Relaxed point defects in SrIn2Se2S2 (Fddd)

Each is one defect in a periodic cell, named by the atoms that it adds and removes. Nearby atoms may have rearranged, and its site needn't be the most stable one. Unless it was free, the lattice is the bulk crystal's, which may come from another functional.

Se in place of one Sr atom (In16S16Se17Sr7, charge -2), loosely relaxed in r2SCAN+rVV10:
56
Lattice="10.6747 0 -6.6197 10.6747 0 6.6197 0 -10.7793 -6.6197" pbc="T T T"
In 10.856 -10.585 -11.421
Se 12.903 -9.244 -9.956
S 9.887 -8.692 -10.028
In 5.395 -9.551 -8.758
In 10.668 -5.664 -8.279
In 16.323 -10.551 -8.133
In 10.932 -9.565 -7.965
S 10.692 -3.529 -6.909
Se 8.817 -10.762 -6.708
Se 7.24 -5.371 -6.674
Se 19.422 -10.758 -6.627
S 15.869 -8.71 -6.633
S 10.804 -7.425 -6.589
Se 14.05 -5.359 -6.639
S 5.49 -8.81 -6.454
In 16.004 -4.1 -5.452
Sr 8.188 -8.038 -5.095
Sr 18.426 -8 -5.146
Sr 13.311 -8.085 -4.957
In 5.244 -5.288 -4.92
In 10.712 -3.988 -4.526
S 5.557 -7.343 -3.567
Se 7.253 -0.037 -3.453
S 10.705 -8.728 -3.415
S 15.932 -7.378 -3.43
Se 8.741 -5.288 -3.424
Se 19.387 -5.282 -3.362
Se 14.064 -10.773 -3.281
Se 1.952 -5.377 -3.341
Se 12.611 -5.336 -3.328
S 10.725 -1.829 -3.269
Se 14.353 -0.328 -3.267
S 5.306 -3.472 -3.249
S 15.974 -3.453 -3.106
In 10.63 -6.557 -2.124
In 15.954 -5.594 -1.757
In 10.683 -10.515 -1.728
Sr 2.662 -2.69 -1.688
Sr 8.051 -2.63 -1.736
Sr 18.739 -2.703 -1.647
Sr 13.231 -2.765 -1.542
In 5.31 -6.53 -1.319
S 16.036 -1.91 -0.251
S 5.38 -1.966 -0.161
Se 7.263 -5.306 -0.069
S 10.605 -3.43 -0.109
Se 1.964 -0.01 -0.079
Se 14.017 -5.421 -0.039
Se 12.694 -0.107 0.115
S 10.486 -7.312 0.164
In 10.64 -1.272 1.186
In 5.515 -0.12 1.424
In 10.725 -5.266 1.541
In 15.958 -1.31 2.113
Se 7.415 -0.012 3.224
S 10.683 -1.868 3.534

Se in place of one Sr atom (In16S16Se17Sr7, charge -4), loosely relaxed in r2SCAN+rVV10:
56
Lattice="10.6747 0 -6.6197 10.6747 0 6.6197 0 -10.7793 -6.6197" pbc="T T T"
S 10.569 -8.855 -10.206
Se 7.212 -10.756 -9.942
In 5.117 -9.575 -8.854
In 16.048 -10.616 -8.328
In 10.673 -5.675 -8.172
In 10.528 -9.505 -7.846
S 10.699 -3.492 -6.942
Se 7.315 -5.507 -6.815
Se 12.55 -10.744 -6.713
Se 14.065 -5.424 -6.727
Se 8.61 -10.736 -6.625
S 15.958 -8.833 -6.65
S 5.179 -8.93 -6.525
S 10.773 -7.421 -6.507
In 15.97 -4.196 -5.473
Sr 18.696 -8.218 -5.384
Sr 2.569 -8.089 -5.201
Sr 13.386 -8.061 -5.076
In 5.592 -5.32 -4.923
In 10.641 -0.268 -4.812
In 10.596 -3.99 -4.551
S 5.2 -7.394 -3.626
S 16.011 -7.43 -3.531
Se 8.622 -5.1 -3.451
Se 12.531 -5.232 -3.419
Se 19.389 -5.411 -3.29
Se 1.931 -5.335 -3.306
S 5.358 -3.497 -3.278
Se 14.001 0 -3.339
S 15.918 -3.58 -3.13
S 10.657 -1.935 -3.072
S 12.298 -8.54 -2.477
Se 8.688 -8.484 -2.353
In 10.553 -6.709 -2.251
In 15.95 -5.709 -1.789
In 10.539 -10.213 -1.742
Sr 18.662 -2.773 -1.684
Sr 2.656 -2.672 -1.719
Sr 13.252 -2.725 -1.657
Sr 7.973 -2.642 -1.681
In 5.357 -6.671 -1.337
S 15.964 -1.952 -0.325
S 5.264 -2.057 -0.18
Se 7.263 -5.395 -0.062
Se 14.128 -5.35 0.039
S 10.617 -3.289 -0.03
Se 1.836 -0.153 0.083
Se 19.348 -0.348 0.168
S 10.673 -7.067 0.284
In 10.576 -1.109 1.196
In 5.2 -0.228 1.456
In 10.65 -5.05 1.639
In 16.096 -1.369 2.035
Se 7.155 -0.375 3.13
Se 14.052 -0.198 3.069
S 10.646 -1.646 3.559

Se in place of one Sr atom (In16S16Se17Sr7, charge +1, atomic moments summing to 0.6 μB), loosely relaxed in r2SCAN+rVV10:
56
Lattice="10.6747 0 -6.6197 10.6747 0 6.6197 0 -10.7793 -6.6197" pbc="T T T"
S 10.66 -8.881 -10.178
Se 7.275 -10.751 -9.929
In 5.306 -9.478 -8.76
In 15.838 -10.45 -8.153
In 10.746 -5.654 -8.208
In 10.673 -9.434 -7.802
S 10.757 -3.489 -6.902
Se 12.652 -10.776 -6.712
Se 7.341 -5.469 -6.68
Se 1.935 -10.767 -6.625
Se 8.734 -10.723 -6.573
S 16.022 -8.674 -6.554
Se 14.065 -5.31 -6.609
S 10.799 -7.356 -6.492
S 5.356 -8.806 -6.425
In 16.054 -4.134 -5.402
Sr 13.412 -8.046 -5.082
Sr 2.671 -8.012 -5.01
Sr 18.623 -8.053 -4.943
In 5.465 -5.226 -4.923
In 10.669 -0.242 -4.857
In 10.661 -4.194 -4.58
Se 8.276 -8.815 -4.114
S 5.313 -7.3 -3.536
S 15.98 -7.337 -3.45
S 10.414 -8.845 -3.378
Se 1.973 -5.363 -3.361
Se 8.651 -5.371 -3.415
Se 14.075 -0.001 -3.386
Se 14.017 -10.731 -3.332
Se 12.573 -5.491 -3.315
Se 19.429 -5.415 -3.279
S 5.367 -3.383 -3.291
S 10.69 -2.05 -3.239
S 16.033 -3.428 -3.081
In 10.525 -6.353 -1.989
In 10.636 -10.715 -1.669
In 16.054 -5.599 -1.738
Sr 2.768 -2.699 -1.713
Sr 7.994 -2.717 -1.733
Sr 13.307 -2.741 -1.696
Sr 18.716 -2.822 -1.534
In 5.326 -6.504 -1.26
S 16.01 -1.818 -0.285
S 10.644 -3.417 -0.14
S 5.41 -2.012 -0.145
Se 7.317 -5.366 -0.01
Se 14.12 -5.342 0.004
Se 19.373 -0.046 0.031
S 10.625 -7.282 0.229
In 10.726 -1.259 1.129
In 5.198 -0.155 1.373
In 10.664 -5.142 1.598
In 15.999 -1.21 2.089
Se 7.245 -0.056 3.254
S 10.678 -1.934 3.482

Se in place of one Sr atom (In16S16Se17Sr7, charge +3, atomic moments summing to 0.6 μB), loosely relaxed in r2SCAN+rVV10:
56
Lattice="10.6747 0 -6.6197 10.6747 0 6.6197 0 -10.7793 -6.6197" pbc="T T T"
S 10.644 -8.853 -10.179
Se 7.273 -10.736 -9.934
In 5.292 -9.56 -8.701
In 15.894 -10.514 -8.177
In 10.849 -5.682 -8.23
In 10.689 -9.43 -7.805
S 10.803 -3.495 -6.919
Se 1.924 -10.725 -6.669
Se 8.707 -10.648 -6.565
Se 14.105 -5.316 -6.582
S 16.089 -8.772 -6.534
S 10.939 -7.357 -6.504
S 5.342 -8.787 -6.395
Se 7.903 -5.899 -5.671
In 16.116 -4.071 -5.499
Sr 13.503 -8.138 -5.147
Sr 18.658 -8.077 -4.958
Sr 2.618 -8.038 -4.973
In 10.693 -0.191 -4.877
In 5.473 -5.318 -4.798
In 10.919 -4 -4.575
Se 8.086 -8.83 -4.139
Se 8.73 -5.16 -3.557
S 10.292 -8.874 -3.462
S 16.014 -7.448 -3.485
Se 1.975 -5.31 -3.455
S 5.245 -7.4 -3.447
Se 14.023 -10.772 -3.339
Se 12.598 -5.574 -3.272
S 5.434 -3.403 -3.274
Se 14.019 -0.002 -3.329
Se 19.41 -5.478 -3.158
S 10.723 -1.971 -3.194
S 16.029 -3.455 -3.12
In 15.304 -5.613 -2.165
In 10.513 -6.653 -2.133
Sr 2.776 -2.693 -1.752
In 10.584 -10.707 -1.68
Sr 7.945 -2.553 -1.669
Sr 13.268 -2.623 -1.58
Sr 18.743 -2.873 -1.493
In 5.342 -6.588 -1.172
S 16.027 -1.887 -0.279
S 5.368 -1.937 -0.176
Se 7.371 -5.352 -0.086
S 10.566 -3.396 -0.144
Se 19.357 -0.088 0.046
Se 12.617 -0.013 -0.04
Se 14.208 -5.303 0.094
S 10.587 -7.247 0.202
In 10.655 -1.247 1.152
In 5.111 -0.143 1.418
In 10.56 -5.108 1.605
In 16.015 -1.226 2.08
Se 7.197 -0.153 3.233
S 10.635 -1.938 3.495

Se in place of one Sr atom (In16S16Se17Sr7, charge -1, atomic moments summing to 0.7 μB), relaxed in r2SCAN+rVV10:
56
Lattice="10.6747 0 -6.6197 10.6747 0 6.6197 0 -10.7793 -6.6197" pbc="T T T"
S 10.419 -8.918 -10.166
Se 14.069 -10.633 -9.924
Se 13.362 -8.119 -9.937
In 5.378 -9.523 -8.764
In 16.087 -10.519 -8.212
In 10.624 -5.656 -8.216
In 10.683 -9.584 -7.856
S 10.698 -3.527 -6.899
Se 7.25 -5.367 -6.694
S 15.983 -8.745 -6.554
S 10.708 -7.428 -6.553
Se 14.054 -5.363 -6.639
S 5.472 -8.786 -6.468
In 16.005 -4.096 -5.44
Sr 8.122 -8.095 -5.049
Sr 13.34 -8.087 -5.011
Sr 18.57 -8.075 -5.037
In 5.278 -5.21 -4.944
In 10.731 -0.189 -4.942
In 10.691 -4.146 -4.543
S 10.709 -8.806 -3.453
S 15.975 -7.365 -3.451
S 5.597 -7.253 -3.537
Se 8.719 -5.376 -3.394
Se 19.434 -5.375 -3.374
Se 7.287 -0.02 -3.4
Se 14.067 -10.761 -3.31
Se 1.955 -5.526 -3.306
Se 12.616 -5.41 -3.316
S 5.328 -3.409 -3.266
S 10.681 -1.989 -3.26
S 15.946 -3.458 -3.098
In 10.634 -6.65 -2.142
In 10.741 -10.564 -1.753
In 15.93 -5.608 -1.752
Sr 8.01 -2.696 -1.703
Sr 18.682 -2.702 -1.705
Sr 2.736 -2.675 -1.639
Sr 13.262 -2.73 -1.625
In 5.335 -6.586 -1.228
S 15.983 -1.869 -0.28
S 10.657 -3.453 -0.106
S 5.35 -1.944 -0.111
Se 19.428 -0.034 -0.066
Se 14.013 -5.371 -0.017
Se 7.282 -5.329 0.002
Se 8.73 -0.06 -0.003
Se 1.988 -0.029 -0.026
Se 12.633 -0.031 -0.025
S 10.536 -7.384 0.154
In 10.679 -1.293 1.179
In 10.745 -5.327 1.488
In 5.274 -0.067 1.474
In 15.986 -1.251 2.079
Se 7.255 -0.029 3.229
S 10.726 -1.934 3.52

Se in place of one Sr atom (In16S16Se17Sr7, charge -3, atomic moments summing to 0.6 μB), relaxed in r2SCAN+rVV10:
56
Lattice="10.6747 0 -6.6197 10.6747 0 6.6197 0 -10.7793 -6.6197" pbc="T T T"
S 10.58 -8.867 -10.192
Se 7.237 -10.768 -9.918
In 5.166 -9.564 -8.838
In 15.938 -10.591 -8.245
In 10.692 -5.678 -8.196
In 10.537 -9.5 -7.823
S 10.713 -3.5 -6.937
Se 7.313 -5.465 -6.761
Se 12.563 -10.758 -6.714
Se 14.067 -5.368 -6.738
Se 8.627 -10.759 -6.606
S 15.952 -8.785 -6.615
S 5.183 -8.864 -6.522
S 10.774 -7.407 -6.512
In 15.985 -4.16 -5.475
Sr 18.635 -8.205 -5.223
Sr 2.541 -8.083 -5.184
Sr 13.396 -8.03 -5.114
In 5.498 -5.315 -4.943
In 10.675 -0.274 -4.81
In 10.659 -4.041 -4.556
S 5.18 -7.383 -3.62
S 16.001 -7.404 -3.507
Se 1.907 -5.348 -3.372
Se 12.605 -5.254 -3.407
Se 8.692 -5.212 -3.429
Se 14.019 -0.018 -3.369
Se 19.381 -5.43 -3.284
S 5.396 -3.504 -3.268
S 15.971 -3.512 -3.135
S 10.664 -1.975 -3.102
S 12.124 -8.605 -2.625
Se 8.561 -8.65 -2.525
In 10.567 -6.706 -2.312
In 15.998 -5.658 -1.79
In 10.49 -10.299 -1.738
Sr 2.677 -2.66 -1.723
Sr 8.012 -2.672 -1.666
Sr 13.256 -2.73 -1.662
Sr 18.688 -2.764 -1.646
In 5.345 -6.638 -1.338
S 15.968 -1.943 -0.299
S 5.332 -2.003 -0.151
S 10.625 -3.329 -0.054
Se 7.263 -5.403 -0.049
Se 14.103 -5.363 -0.007
Se 1.848 -0.127 0.058
S 10.569 -7.155 0.199
Se 19.36 -0.31 0.189
In 10.6 -1.15 1.187
In 5.255 -0.144 1.453
In 10.598 -5.118 1.585
In 16.097 -1.36 2.066
Se 14.065 -0.159 3.099
Se 7.178 -0.177 3.266
S 10.634 -1.703 3.551

Se in place of one In atom (In15S16Se17Sr8, charge +3), loosely relaxed in r2SCAN+rVV10:
56
Lattice="10.6747 0 -6.6197 10.6747 0 6.6197 0 -10.7793 -6.6197" pbc="T T T"
S 10.666 -9.001 -10.131
Se 7.339 -10.774 -9.959
In 5.379 -9.527 -8.751
In 10.669 -5.741 -8.278
In 15.973 -10.565 -8.207
In 10.679 -9.56 -7.754
Se 1.999 -10.759 -6.668
Se 19.412 -10.767 -6.672
S 10.885 -3.527 -6.733
Se 14.092 -5.385 -6.622
Se 8.73 -10.751 -6.509
S 15.968 -8.805 -6.517
S 10.708 -7.37 -6.497
Se 7.349 -5.34 -6.538
S 5.379 -8.877 -6.408
In 15.897 -4.031 -5.43
Sr 18.676 -8.164 -4.954
Sr 2.679 -8.106 -4.975
Sr 13.369 -8.138 -4.979
In 10.71 -0.217 -5.013
Sr 8.007 -8.101 -4.935
In 5.288 -5.112 -4.928
Se 10.524 -4.155 -4.664
S 5.292 -7.279 -3.633
Se 12.408 -5.189 -3.476
S 10.582 -2.26 -3.502
S 10.716 -8.665 -3.4
S 16.028 -7.367 -3.446
Se 14.094 -10.75 -3.323
Se 7.272 -10.749 -3.285
Se 19.392 -5.357 -3.33
Se 1.955 -5.345 -3.309
Se 14.036 -0.045 -3.328
S 5.396 -3.369 -3.238
S 16.044 -3.538 -3.078
Se 8.386 -5.455 -2.557
In 10.685 -6.623 -1.995
In 10.703 -10.476 -1.753
Sr 2.839 -2.635 -1.754
In 16.128 -5.669 -1.711
Sr 18.654 -2.65 -1.687
Sr 13.339 -2.668 -1.559
Sr 7.963 -2.49 -1.584
In 5.191 -6.763 -1.284
Se 7.41 -5.593 -0.365
S 16.008 -1.91 -0.251
Se 14.063 -5.424 -0.111
S 10.616 -3.333 -0.1
S 5.39 -1.966 -0.101
Se 12.635 -0.024 0.035
S 10.71 -7.269 0.324
In 10.686 -1.243 1.286
In 10.693 -5.092 1.579
In 5.342 -0.189 1.598
In 16.045 -1.216 2.082
S 10.727 -1.894 3.649

Se in place of one In atom (In15S16Se17Sr8, charge +1), relaxed in r2SCAN+rVV10:
56
Lattice="10.6747 0 -6.6197 10.6747 0 6.6197 0 -10.7793 -6.6197" pbc="T T T"
S 10.648 -9.025 -10.173
In 5.36 -9.568 -8.709
In 15.984 -10.523 -8.207
In 10.683 -5.583 -8.217
In 10.676 -9.514 -7.785
S 10.68 -3.406 -6.892
Se 1.967 -10.762 -6.666
Se 19.389 -10.77 -6.664
Se 8.713 -10.75 -6.593
Se 12.633 -10.764 -6.618
Se 7.297 -5.369 -6.609
Se 14.034 -5.371 -6.605
S 15.967 -8.762 -6.528
S 10.711 -7.338 -6.521
S 5.36 -8.9 -6.37
In 16.023 -4.181 -5.408
Sr 8.048 -8.064 -4.96
Sr 18.617 -8.1 -4.961
In 10.684 -0.289 -5.007
Sr 2.671 -8.092 -4.95
Sr 13.36 -8.074 -4.949
In 5.333 -5.134 -4.893
Se 10.694 -4.276 -4.636
S 5.37 -7.261 -3.548
S 10.66 -2.326 -3.51
S 10.69 -8.718 -3.406
S 16.002 -7.413 -3.39
Se 7.268 -10.756 -3.299
Se 14.069 -10.766 -3.305
Se 1.942 -5.356 -3.337
Se 19.402 -5.379 -3.308
Se 7.323 -0.017 -3.323
Se 14.039 -0.027 -3.322
Se 12.654 -5.354 -3.166
Se 8.725 -5.315 -3.204
S 5.37 -3.366 -3.225
S 15.979 -3.525 -3.066
In 10.679 -6.622 -2.038
In 10.672 -10.516 -1.763
In 16.04 -5.648 -1.718
Sr 2.772 -2.675 -1.684
Sr 18.638 -2.672 -1.697
Sr 7.948 -2.659 -1.591
Sr 13.334 -2.69 -1.577
In 5.299 -6.618 -1.204
S 15.993 -1.874 -0.244
S 10.634 -3.332 -0.109
S 5.367 -2.023 -0.071
Se 7.306 -5.413 -0.029
Se 14.063 -5.408 -0.005
S 10.646 -7.273 0.293
In 10.672 -1.204 1.224
In 10.661 -5.105 1.568
In 5.332 -0.247 1.59
In 16.024 -1.213 2.096
S 10.7 -1.878 3.56

Se in place of one In atom (In15S16Se17Sr8, charge +2, atomic moments summing to 0.6 μB), loosely relaxed in r2SCAN+rVV10:
56
Lattice="10.6747 0 -6.6197 10.6747 0 6.6197 0 -10.7793 -6.6197" pbc="T T T"
S 10.656 -9.027 -10.149
Se 7.32 -10.775 -9.971
In 5.368 -9.542 -8.733
In 10.643 -5.652 -8.26
In 15.975 -10.553 -8.202
In 10.681 -9.527 -7.763
S 10.712 -3.465 -6.854
Se 1.98 -10.767 -6.664
Se 19.401 -10.774 -6.66
Se 12.638 -10.776 -6.597
Se 7.325 -5.354 -6.565
Se 14.085 -5.378 -6.606
Se 8.722 -10.724 -6.53
S 15.964 -8.789 -6.517
S 10.708 -7.34 -6.514
S 5.371 -8.892 -6.391
In 16.009 -4.105 -5.465
Sr 2.668 -8.106 -4.966
Sr 18.665 -8.145 -4.967
In 10.7 -0.276 -5
Sr 8.024 -8.063 -4.917
Sr 13.36 -8.095 -4.936
In 5.308 -5.113 -4.907
Se 10.646 -4.221 -4.681
S 5.302 -7.278 -3.614
S 10.604 -2.316 -3.511
S 10.689 -8.688 -3.401
S 16.034 -7.387 -3.422
Se 19.376 -5.36 -3.362
Se 14.079 -10.76 -3.307
Se 7.27 -10.746 -3.283
Se 1.941 -5.354 -3.317
Se 14.039 -0.04 -3.326
Se 12.591 -5.318 -3.242
S 5.38 -3.365 -3.22
S 16.042 -3.546 -3.104
Se 8.509 -5.367 -2.683
In 10.72 -6.622 -1.999
In 10.68 -10.49 -1.753
In 16.086 -5.659 -1.713
Sr 2.784 -2.659 -1.712
Sr 18.639 -2.661 -1.686
Sr 13.323 -2.681 -1.587
Sr 7.972 -2.493 -1.601
In 5.213 -6.724 -1.27
Se 7.404 -5.547 -0.356
S 15.989 -1.904 -0.253
Se 14.065 -5.408 -0.058
S 10.62 -3.319 -0.099
S 5.392 -1.984 -0.097
S 10.692 -7.282 0.325
In 10.684 -1.214 1.26
In 10.687 -5.098 1.564
In 5.343 -0.217 1.599
In 16.02 -1.222 2.086
S 10.706 -1.878 3.609

Sr in place of one S atom (In16S15Se16Sr9, charge +2), loosely relaxed in r2SCAN+rVV10:
56
Lattice="10.6747 0 -6.6197 10.6747 0 6.6197 0 -10.7793 -6.6197" pbc="T T T"
S 10.633 -8.815 -10.348
In 5.482 -9.722 -8.664
In 10.614 -6.33 -8.726
In 16.014 -10.65 -8.228
In 10.654 -9.207 -7.927
Se 19.406 -10.746 -6.796
S 10.686 -3.825 -6.809
Se 12.59 -10.434 -6.663
Se 8.746 -10.455 -6.648
S 16.1 -8.875 -6.565
Se 7.374 -5.604 -6.573
Se 13.941 -5.62 -6.545
S 5.301 -9.038 -6.347
Sr 10.794 -6.471 -5.566
In 15.966 -4.308 -5.377
Sr 2.64 -8.084 -5.078
Sr 18.647 -8.075 -5.081
In 10.64 -0.157 -5.05
In 5.362 -5.211 -4.899
Sr 13.826 -8.31 -4.699
Sr 7.677 -8.292 -4.644
In 10.655 -3.641 -4.357
S 10.749 -8.581 -3.501
S 5.173 -7.331 -3.536
Se 1.935 -5.351 -3.473
Se 19.354 -5.319 -3.498
Se 8.762 -5.283 -3.401
Se 7.35 -0.1 -3.418
S 16.228 -7.526 -3.292
Se 12.606 -5.21 -3.35
Se 14.013 -0.027 -3.29
S 5.335 -3.478 -3.204
S 16.02 -3.602 -3.053
S 10.632 -1.637 -3.087
In 10.693 -6.422 -2.066
In 10.708 -10.488 -1.869
In 16.093 -5.7 -1.699
Sr 2.615 -2.844 -1.629
Sr 18.782 -2.815 -1.627
Sr 7.902 -2.643 -1.602
Sr 13.347 -2.638 -1.589
In 5.241 -6.716 -1.202
S 10.632 -3.179 -0.185
S 16.005 -1.978 -0.241
Se 7.211 -5.439 -0.104
S 5.241 -2.167 -0.08
Se 1.938 -0.007 -0.099
Se 14.121 -5.419 -0.041
S 10.653 -7.16 0.196
In 10.675 -1.01 1.127
In 10.667 -4.966 1.466
In 5.206 -0.403 1.584
In 16.025 -1.347 2.104
Se 7.238 -0.241 3.259
S 10.718 -1.817 3.431
Se 14.12 -0.142 3.423

Sr in place of one S atom (In16S15Se16Sr9, charge +4), loosely relaxed in r2SCAN+rVV10:
56
Lattice="10.6747 0 -6.6197 10.6747 0 6.6197 0 -10.7793 -6.6197" pbc="T T T"
S 10.584 -8.855 -10.049
Se 7.289 -10.723 -9.906
In 5.182 -9.762 -8.611
In 10.824 -4.916 -8.462
Sr 8.106 -8.069 -8.297
In 10.909 -10.473 -8.249
In 15.969 -10.546 -8.182
Se 19.436 -10.739 -6.724
S 10.742 -3.296 -6.66
Se 2.006 -10.662 -6.63
S 15.945 -8.746 -6.553
Se 7.415 -5.5 -6.605
Se 13.972 -5.376 -6.594
Se 12.745 -10.767 -6.511
Se 8.895 -10.6 -6.544
S 5.498 -8.912 -6.354
Sr 18.589 -8.12 -5.391
In 15.978 -4.155 -5.377
In 10.675 -0.142 -5
Sr 2.716 -8.073 -4.913
In 5.447 -5.157 -4.85
Sr 13.58 -8.049 -4.806
Sr 7.997 -8.135 -4.448
In 10.753 -4.166 -4.384
S 10.806 -8.699 -3.469
S 5.327 -7.262 -3.496
Se 2.058 -5.229 -3.447
Se 19.453 -5.378 -3.315
Se 14.046 -0.011 -3.301
S 16.25 -7.506 -3.231
Se 12.738 -5.351 -3.227
Se 8.797 -5.337 -3.193
S 5.476 -3.374 -3.197
S 10.665 -1.83 -3.186
S 16.019 -3.521 -3.032
In 10.792 -6.609 -2.059
In 10.764 -10.478 -1.775
In 16.005 -5.61 -1.686
Sr 13.392 -2.712 -1.551
Sr 18.625 -2.664 -1.59
Sr 2.882 -2.607 -1.569
Sr 7.996 -2.633 -1.577
In 5.264 -6.555 -1.18
S 16.044 -1.894 -0.221
S 10.642 -3.277 -0.098
Se 7.26 -5.348 0.011
S 5.406 -1.991 -0.049
Se 14.143 -5.383 0.085
S 10.715 -7.296 0.266
In 10.771 -1.217 1.33
In 10.716 -5.132 1.463
In 5.35 -0.253 1.638
In 16.055 -1.261 2.105
Se 14.015 -0.058 3.254
Se 7.281 -0.074 3.371
S 10.727 -1.925 3.653

Sr in place of one S atom (In16S15Se16Sr9, charge -2), loosely relaxed in r2SCAN+rVV10:
56
Lattice="10.6747 0 -6.6197 10.6747 0 6.6197 0 -10.7793 -6.6197" pbc="T T T"
S 10.565 -8.839 -9.973
In 5.457 -9.726 -8.655
In 10.894 -5.873 -8.473
In 15.93 -10.657 -8.163
In 10.406 -8.843 -7.272
S 10.791 -3.334 -7.027
Se 19.359 -10.705 -6.682
Se 12.558 -10.622 -6.713
Se 13.928 -5.593 -6.695
Se 7.364 -5.575 -6.616
Se 1.842 -10.74 -6.549
S 16.017 -8.874 -6.515
S 5.27 -9.026 -6.342
Sr 10.382 -5.55 -5.387
In 15.826 -4.246 -5.427
In 12.628 -2.793 -5.069
Sr 2.507 -8.1 -4.91
Sr 18.704 -8.05 -4.932
In 5.356 -5.289 -4.911
Sr 7.853 -8.385 -4.78
Sr 13.506 -8.255 -4.812
In 10.479 -0.128 -4.742
Se 2.068 -5.185 -3.71
S 5.185 -7.423 -3.571
S 10.698 -8.789 -3.491
Se 19.37 -5.265 -3.463
S 16.129 -7.575 -3.364
S 10.608 -2.175 -3.435
Se 7.33 -0.138 -3.401
Se 12.616 -5.541 -3.286
S 5.396 -3.493 -3.261
Se 14.021 -0.081 -3.317
Se 8.451 -5.732 -3.127
S 15.974 -3.591 -3.077
In 10.613 -6.629 -2.096
In 10.662 -10.57 -1.772
In 16.091 -5.721 -1.797
Sr 2.664 -2.779 -1.817
Sr 8.056 -2.829 -1.753
Sr 13.203 -2.751 -1.663
Sr 18.824 -2.757 -1.664
In 5.298 -6.745 -1.239
S 15.949 -2.028 -0.251
S 10.633 -3.323 -0.224
S 5.306 -2.134 -0.171
Se 14.172 -5.515 -0.09
Se 7.141 -5.458 0.029
Se 8.502 -0.131 -0.002
S 10.627 -7.272 0.25
In 10.618 -1.101 1.049
In 10.617 -5.059 1.465
In 5.28 -0.417 1.559
In 16.005 -1.337 2.072
S 10.706 -1.827 3.385
Se 7.189 -0.19 3.358
Se 14.112 -0.091 3.383

Sr in place of one S atom (In16S15Se16Sr9, charge -4), relaxed in r2SCAN+rVV10:
56
Lattice="10.6747 0 -6.6197 10.6747 0 6.6197 0 -10.7793 -6.6197" pbc="T T T"
S 10.695 -8.764 -9.971
In 10.436 -5.837 -8.527
In 5.522 -10.002 -8.416
In 16.017 -10.665 -8.11
In 10.836 -8.764 -7.242
Se 13.336 -6.777 -7.204
S 10.631 -3.348 -6.967
Se 7.385 -5.597 -6.684
Se 8.694 -10.76 -6.592
Se 19.538 -10.679 -6.578
Se 2.016 -10.637 -6.598
S 16.256 -8.938 -6.438
S 5.371 -8.883 -6.254
Sr 11.151 -5.629 -5.452
In 15.128 -4.078 -5.518
In 8.794 -2.891 -5.01
Sr 18.726 -7.973 -4.921
In 5.505 -5.249 -4.861
Sr 8.014 -8.237 -4.844
Sr 2.634 -7.975 -4.782
Sr 13.769 -8.432 -4.704
In 10.827 -0.073 -4.72
Se 19.242 -5.064 -3.749
S 10.8 -8.75 -3.485
S 5.387 -7.38 -3.516
Se 1.945 -5.134 -3.546
S 10.764 -2.079 -3.359
Se 7.409 -0.136 -3.36
Se 8.855 -5.493 -3.331
Se 14.125 -0.049 -3.292
S 16.272 -7.721 -3.162
Se 13.006 -5.671 -3.13
S 16.033 -3.567 -3.068
S 5.39 -3.511 -3.144
In 10.84 -6.59 -2.102
In 15.99 -5.711 -1.811
Sr 13.321 -2.773 -1.772
Sr 18.739 -2.743 -1.766
In 10.751 -10.517 -1.743
Sr 2.621 -2.749 -1.583
Sr 8.016 -2.747 -1.572
In 5.156 -6.791 -1.136
S 10.691 -3.286 -0.279
S 5.417 -1.742 -0.304
S 16.043 -2.036 -0.222
Se 12.779 -0.021 -0.029
Se 14.215 -5.418 0.078
Se 6.82 -5.333 0.077
S 10.696 -7.227 0.242
In 10.74 -1.107 1.068
In 10.692 -4.996 1.428
In 5.413 -0.275 1.617
In 16.12 -1.39 2.122
S 10.742 -1.79 3.434
Se 14.179 -0.218 3.446
Se 7.308 -0.061 3.409

Sr in place of one S atom (In16S15Se16Sr9, charge +3, atomic moments summing to 0.5 μB), loosely relaxed in r2SCAN+rVV10:
56
Lattice="10.6747 0 -6.6197 10.6747 0 6.6197 0 -10.7793 -6.6197" pbc="T T T"
S 10.577 -8.852 -10.095
Se 14.067 -10.769 -9.917
Se 7.289 -10.711 -9.916
In 5.182 -9.753 -8.622
In 10.908 -10.44 -8.278
Sr 8.12 -8.026 -8.293
In 16.013 -10.551 -8.189
In 10.859 -5.667 -8.1
S 10.743 -3.451 -6.788
Se 19.432 -10.731 -6.737
Se 2.004 -10.662 -6.643
Se 8.893 -10.571 -6.573
S 15.975 -8.751 -6.551
Se 7.364 -5.488 -6.583
Se 14.005 -5.39 -6.561
Se 12.752 -10.727 -6.545
S 5.489 -8.907 -6.363
Sr 18.626 -8.064 -5.378
In 16.008 -4.142 -5.381
In 10.673 -0.162 -5.026
Sr 2.687 -8.036 -4.91
Sr 13.567 -8.037 -4.806
In 5.393 -5.15 -4.84
Sr 8.009 -8.098 -4.473
In 10.751 -4.141 -4.476
S 5.329 -7.271 -3.502
S 10.806 -8.613 -3.438
Se 19.467 -5.416 -3.265
Se 2.013 -5.289 -3.339
Se 12.729 -5.298 -3.252
S 16.229 -7.497 -3.233
Se 8.797 -5.28 -3.225
S 5.442 -3.362 -3.196
S 10.674 -1.822 -3.188
S 16.047 -3.501 -3.037
In 10.782 -6.507 -2.032
In 10.76 -10.43 -1.789
In 15.994 -5.591 -1.691
Sr 2.751 -2.681 -1.612
Sr 13.394 -2.691 -1.558
Sr 18.746 -2.732 -1.629
Sr 7.994 -2.618 -1.581
In 5.27 -6.565 -1.185
S 16.085 -1.899 -0.235
S 5.357 -1.99 -0.075
Se 7.266 -5.333 -0.031
S 10.643 -3.263 -0.048
Se 14.117 -5.363 0.07
S 10.715 -7.204 0.283
In 10.776 -1.157 1.31
In 10.714 -5.064 1.608
In 5.349 -0.253 1.619
In 16.054 -1.255 2.092
Se 7.3 -0.076 3.338
Se 14.014 -0.061 3.25
S 10.731 -1.836 3.618
